Relaxed surfaces of ZnSnBiAs (R3m)

Miller indices refer to the conventional cell with roughly a = 4.4 Å, c = 21.4 Å. A slab's termination, or an adsorbate's site, needn't be the most stable one. Unless it was free, the lattice is the bulk crystal's, which may come from another functional.

A (01-12) slab (4 As, 4 Bi, 4 Sn and 4 Zn atoms), relaxed in r2SCAN+rVV10 with the first 8 atoms held:
16
Lattice="4.392 0 0 0 7.5298 0 0 0 26.1732" pbc="T T F"
Bi 2.196 5.895 10.811
As 0 2.486 10.939
Sn 2.196 1.075 11.78
Zn 0 4.812 11.77
Bi 0 4.614 14.393
As 2.196 1.205 14.52
Zn 2.196 3.531 15.352
Sn 0 7.323 15.362
As 2.196 3.198 7.25
Bi 0 6.834 7.447
Zn 2.196 5.442 8.103
Sn 0 2.067 8.29
Bi 2.196 3.803 18.039
As 0 7.527 17.964
Zn 0 2.37 18.294
Sn 2.196 6.485 19.257

A (01-12) slab (8 As, 8 Bi, 8 Sn and 8 Zn atoms), relaxed in r2SCAN+rVV10 with the first 12 atoms held:
32
Lattice="7.5298 0 0 0 8.784 0 0 0 28.7857" pbc="T T F"
Zn 4.812 0 11.77
Sn 1.075 2.196 11.78
Zn 4.812 4.392 11.77
Sn 1.075 6.588 11.78
Bi 4.614 0 14.393
Bi 4.614 4.392 14.393
As 1.205 2.196 14.52
As 1.205 6.588 14.52
Sn 7.323 0 15.362
Zn 3.531 2.196 15.352
Sn 7.323 4.392 15.362
Zn 3.531 6.588 15.352
Bi 0.368 0 6.585
Zn 6.287 1.539 7.988
Zn 6.287 7.245 7.988
As 3.962 2.239 8.067
As 3.962 6.545 8.067
Sn 2.283 4.392 8.341
Sn 2.592 0 8.468
Bi 5.848 2.203 10.619
Bi 5.848 6.581 10.619
As 2.467 0 11.122
As 2.488 4.392 11.067
As 0.236 4.392 17.835
As 0.072 0 18.111
Bi 3.575 2.427 18.148
Bi 3.575 6.357 18.148
Zn 2.514 0 18.432
Sn 6.399 2.423 19.021
Sn 6.399 6.361 19.021
Zn 2.149 4.392 19.472
Bi 7.459 4.392 21.149

A (10-14) slab (5 As, 5 Bi, 5 Sn and 5 Zn atoms), relaxed in r2SCAN+rVV10 with the first 8 atoms held:
20
Lattice="4.392 0 0 0 8.717 0 0 0 28.4912" pbc="T T F"
Zn 0 4.156 11.98
Sn 0 8.539 11.963
As 0 2.148 13.417
Bi 0 6.199 13.637
Sn 2.196 2.035 15.057
Zn 2.196 6.369 15.074
As 2.196 4.361 16.511
Bi 2.196 8.412 16.731
Bi 0 1.149 7.213
As 0 7.136 7.448
Zn 2.196 1.924 8.712
Sn 2.196 6.689 8.984
Bi 2.196 4.089 10.339
As 2.196 0.187 10.491
Sn 0 4.216 18.129
Zn 0 8.631 18.254
As 0 6.493 19.491
Bi 0 1.948 20.036
Zn 2.196 3.429 20.569
Sn 2.196 6.03 21.079

A (11-23) slab (7 As, 7 Bi, 7 Sn and 7 Zn atoms), relaxed in r2SCAN+rVV10 with the first 10 atoms held:
28
Lattice="7.5298 0 0 1.2809 7.4986 0 0 0 28.9375" pbc="T T F"
Sn 2.356 6.029 12.277
As 2.486 0.862 12.586
Zn 4.812 0.464 13.317
Bi 5.895 2.852 13.523
Sn 1.075 2.389 14.374
As 2.486 4.72 14.684
Zn 4.812 4.323 15.414
Bi 5.895 6.71 15.621
Sn 1.075 6.248 16.472
As 1.205 1.08 16.781
Bi 7.775 4.789 7.209
As 2.828 0.392 8.351
Zn 5.981 6.334 8.549
Sn 2.134 6.192 8.982
Bi 7.001 2.561 9.129
Sn 2.143 2.152 10.253
As 3.631 4.442 10.499
Zn 6.231 4.211 11.136
Bi 7.337 6.787 11.126
Zn 3.466 0.486 17.712
Bi 4.572 2.936 17.666
Sn 7.303 2.635 18.488
As 1.138 4.993 18.797
Zn 3.518 4.773 19.203
Bi 5.026 6.739 20.075
Zn 1.881 0.835 20.782
As 7.243 1.642 20.9
Sn 7.832 6.479 21.009

A (10-11) slab (8 As, 8 Bi, 8 Sn and 8 Zn atoms), relaxed in r2SCAN+rVV10 with the first 12 atoms held:
32
Lattice="7.5298 0 0 2.5618 8.4022 0 0 0 28.066" pbc="T T F"
As 6.329 2.662 11.409
As 7.61 6.863 11.409
Sn 4.917 0.797 12.841
Sn 6.198 4.998 12.841
Bi 2.208 1.622 13.348
Bi 3.489 5.824 13.348
Zn 2.406 3.858 14.718
Zn 3.687 8.059 14.718
As 6.329 0.366 15.153
As 7.61 4.567 15.153
Sn 6.198 2.702 16.585
Sn 7.479 6.903 16.585
As 4.718 0.873 7.494
As 6.019 5.061 7.5
Zn 6.924 0.198 7.815
Zn 8.214 4.369 7.87
Sn 6.35 7.26 9.05
Sn 5.057 3.061 9.056
Bi 3.658 8.014 9.624
Bi 2.381 3.819 9.7
Zn 1.083 1.883 10.966
Zn 2.38 6.137 10.979
Bi 3.468 3.369 17.131
Bi 4.923 8.047 17.204
Zn 3.452 5.871 17.826
As 8.892 6.621 18.738
As 7.497 2.492 18.869
Zn 2.354 1.811 19.062
Bi 5.044 6.561 20.059
Sn 7.531 4.876 20.305
Sn 6.486 0.407 20.405
Bi 3.587 0.719 21.174

A (11-26) slab (7 As, 7 Bi, 7 Sn and 7 Zn atoms), relaxed in r2SCAN+rVV10 with the first 12 atoms held:
28
Lattice="7.6072 0 0 2.5357 8.3401 0 0 0 26.2272" pbc="T T F"
Sn 1.268 1.741 10.979
Zn 2.536 5.886 10.964
Bi 7.607 6.479 11.331
As 6.339 2.63 11.53
Sn 5.071 0.585 12.846
Zn 6.339 4.73 12.831
Bi 3.804 5.323 13.198
As 2.536 1.474 13.397
Zn 2.536 3.573 14.697
Sn 3.804 7.768 14.713
Bi 7.607 4.166 15.065
As 6.339 0.317 15.264
Bi 4.724 0.778 7.158
As 6.322 4.866 7.824
Sn 8.906 5.082 7.941
Zn 9.48 8.007 7.922
Zn 6.596 7.137 8.899
Sn 5.168 2.877 9.104
Bi 3.959 7.609 9.459
As 2.653 3.695 9.832
Sn 7.688 6.648 16.522
Zn 6.624 2.283 16.788
As 5.161 7.604 17.044
Bi 3.87 2.956 17.067
Sn 3.478 5.684 17.763
Zn 1.86 1.443 18.054
As 9.017 6.842 18.846
Bi 7.114 1.177 19.215

A (11-20) slab (7 As, 7 Bi, 7 Sn and 7 Zn atoms), relaxed in r2SCAN+rVV10:
28
Lattice="7.5298 0 0 -2.5618 7.1629 0 0 0 27.636" pbc="T T F"
Bi -0.272 2.692 6.638
As 2.311 6.253 7.38
Zn 7.011 0.25 7.677
Sn 2.101 3.693 7.86
Zn -1.196 3.379 9.103
Bi -1.629 6.018 9.376
As 3.895 2.627 9.546
Sn 1.052 7.049 9.562
Bi -0.299 2.583 11.529
Zn 4.864 7.082 11.559
Sn 2.44 3.501 11.69
As 2.537 6.232 11.696
As 3.89 2.619 13.818
Zn 6.223 3.519 13.818
Bi -1.627 6.164 13.818
Sn 1.1 7.057 13.818
Sn 2.44 3.501 15.946
As 2.537 6.232 15.94
Bi -0.299 2.583 16.107
Zn 4.864 7.082 16.077
As 3.895 2.627 18.09
Sn 1.052 7.049 18.074
Bi -1.629 6.018 18.26
Zn -1.196 3.379 18.533
Sn 2.101 3.693 19.776
Zn 7.011 0.25 19.959
As 2.311 6.253 20.256
Bi -0.272 2.692 20.998

A (02-21) slab (14 As, 14 Bi, 14 Sn and 14 Zn atoms), relaxed in r2SCAN+rVV10 with the first 20 atoms held:
56
Lattice="8.784 0 0 -2.196 14.2364 0 0 0 27.9759" pbc="T T F"
As 0 3.985 11.999
As 4.392 3.985 11.999
Zn 0 6.445 12.219
Zn 4.392 6.445 12.219
Bi 0 14.201 12.913
Bi 4.392 14.201 12.913
Sn 2.196 2.83 13.169
Sn 6.588 2.83 13.169
As 2.196 10.934 13.893
As 6.588 10.934 13.893
Zn 2.196 13.394 14.113
Zn 6.588 13.394 14.113
Bi 0 6.914 14.807
Bi 4.392 6.914 14.807
Sn 0 9.779 15.063
Sn 4.392 9.779 15.063
As 2.196 3.646 15.788
As 6.588 3.646 15.788
Zn 2.196 6.106 16.008
Zn 6.588 6.106 16.008
Zn 6.578 5.553 8.032
As 6.232 3.263 8.124
Bi 7.545 7.94 8.093
As 1.724 3.949 8.297
Bi 3.523 0.281 8.445
Bi 3.432 8.884 8.468
Zn 0.723 6.142 8.738
Sn 3.969 2.937 9.518
Zn 3.484 13.364 9.473
Sn -0.339 2.845 9.587
As -0.173 11.024 10.042
As 4.071 10.96 10.116
Bi 5.959 14.216 10.153
Zn -0.127 13.416 10.365
Bi 2.289 7.274 10.798
Bi 6.624 7.308 10.903
Sn 6.481 10.169 11.341
Sn 1.883 10.082 11.377
Bi 2.378 13.823 16.716
Sn 0.003 2.459 16.76
Sn 4.396 2.456 16.751
Bi -2.114 13.822 16.753
As 0.013 10.429 17.666
As 4.404 10.406 17.679
Zn 0.137 12.867 17.79
Zn 4.524 12.83 17.94
Bi 2.225 6.606 18.662
Bi 6.621 6.593 18.662
Zn 0.036 5.221 19.232
Zn 4.417 5.225 19.226
Sn 2.197 9.583 19.166
Sn 6.605 9.58 19.158
As -0.024 2.748 19.382
As 4.354 2.752 19.365
Sn 2.157 0.99 19.498
Sn 6.552 0.987 19.533

A (01-15) slab (10 As, 10 Bi, 10 Sn and 10 Zn atoms), relaxed in r2SCAN+rVV10 with the first 16 atoms held:
40
Lattice="8.784 0 0 2.196 9.5107 0 0 0 28.6373" pbc="T T F"
As 4.392 6.916 11.735
As 8.784 6.916 11.735
Sn 2.196 5.291 11.983
Sn 6.588 5.291 11.983
Bi 4.392 0.611 12.901
Bi 8.784 0.611 12.901
Zn 4.392 8.757 13.381
Zn 8.784 8.757 13.381
As 2.196 4.38 14.57
As 6.588 4.38 14.57
Sn 4.392 2.756 14.819
Sn 8.784 2.756 14.819
Bi 4.392 7.586 15.736
Bi 8.784 7.586 15.736
Zn 2.196 6.222 16.217
Zn 6.588 6.222 16.217
Bi 9.142 5.95 6.988
Zn 2.696 5.611 8.237
As 6.473 9.109 8.66
Zn 8.485 4.115 8.777
As 2.218 9.369 8.968
Sn 4.254 7.601 9.119
Sn 8.816 7.855 9.171
Bi 2.328 3.31 9.847
Bi 6.373 3.109 10.075
Zn 4.177 1.325 10.333
Zn 8.775 1.795 10.444
As 4.354 2.004 17.322
As 8.808 1.971 17.396
Sn 2.231 0.348 17.492
Sn 6.526 0.384 17.495
Zn 8.901 4.146 18.631
Bi 6.418 5.126 18.679
Bi 2.411 5.518 18.878
Zn 4.319 3.491 19.349
As 4.631 9.154 20.021
As 8.484 9.156 20.005
Sn 6.556 7.296 20.672
Sn 2.175 7.872 20.887
Bi 4.355 1.373 21.153

A (1 0 -1 10) slab (14 As, 14 Bi, 14 Sn and 14 Zn atoms), relaxed in r2SCAN+rVV10 with the first 24 atoms held:
56
Lattice="8.784 0 0 0 14.5264 0 0 0 26.2532" pbc="T T F"
Sn 0 11.764 10.943
Sn 4.392 11.764 10.943
Zn 2.196 4.486 10.968
Zn 6.588 4.486 10.968
As 0 14.487 11.268
As 4.392 14.487 11.268
Bi 2.196 7.04 11.598
Bi 6.588 7.04 11.598
Sn 2.196 0.557 12.799
Sn 6.588 0.557 12.799
Zn 0 7.806 12.825
Zn 4.392 7.806 12.825
As 2.196 3.281 13.124
As 6.588 3.281 13.124
Bi 0 10.359 13.454
Bi 4.392 10.359 13.454
Sn 0 3.877 14.656
Sn 4.392 3.877 14.656
Zn 2.196 11.126 14.681
Zn 6.588 11.126 14.681
As 0 6.6 14.981
As 4.392 6.6 14.981
Bi 2.196 13.679 15.31
Bi 6.588 13.679 15.31
Bi 1.852 0.788 7.187
Sn 8.249 5.604 7.287
Bi 6.251 1.729 7.615
As 0.026 8.241 7.585
As 4.496 8.165 7.638
Zn 2.014 12.904 7.969
Sn 5.558 5.847 8.34
Zn 3.96 0.646 8.849
Zn 8.687 1.141 9.04
Sn 2.237 8.411 9.077
Sn 6.7 8.793 9.194
Zn 6.53 14.129 9.188
As 6.592 11.669 9.374
As 2.203 11.107 9.498
Bi 4.454 3.478 9.587
Bi 0.013 3.819 9.612
Sn 2.153 7.112 16.475
Sn 6.641 7.309 16.509
Zn 4.423 0.16 16.618
Zn 8.77 14.509 16.635
As 2.185 9.717 16.659
As 6.595 9.982 16.822
Bi 0.033 2.554 17.226
Bi 4.383 2.763 17.352
Zn 6.691 3.995 17.966
As 3.401 12.835 18.049
Zn 2.111 4.019 18.054
As 1.026 12.797 18.147
Sn 0.166 10.159 18.448
Sn 4.229 10.207 18.409
Bi 1.517 6.341 19.219
Bi 7.225 6.302 19.19
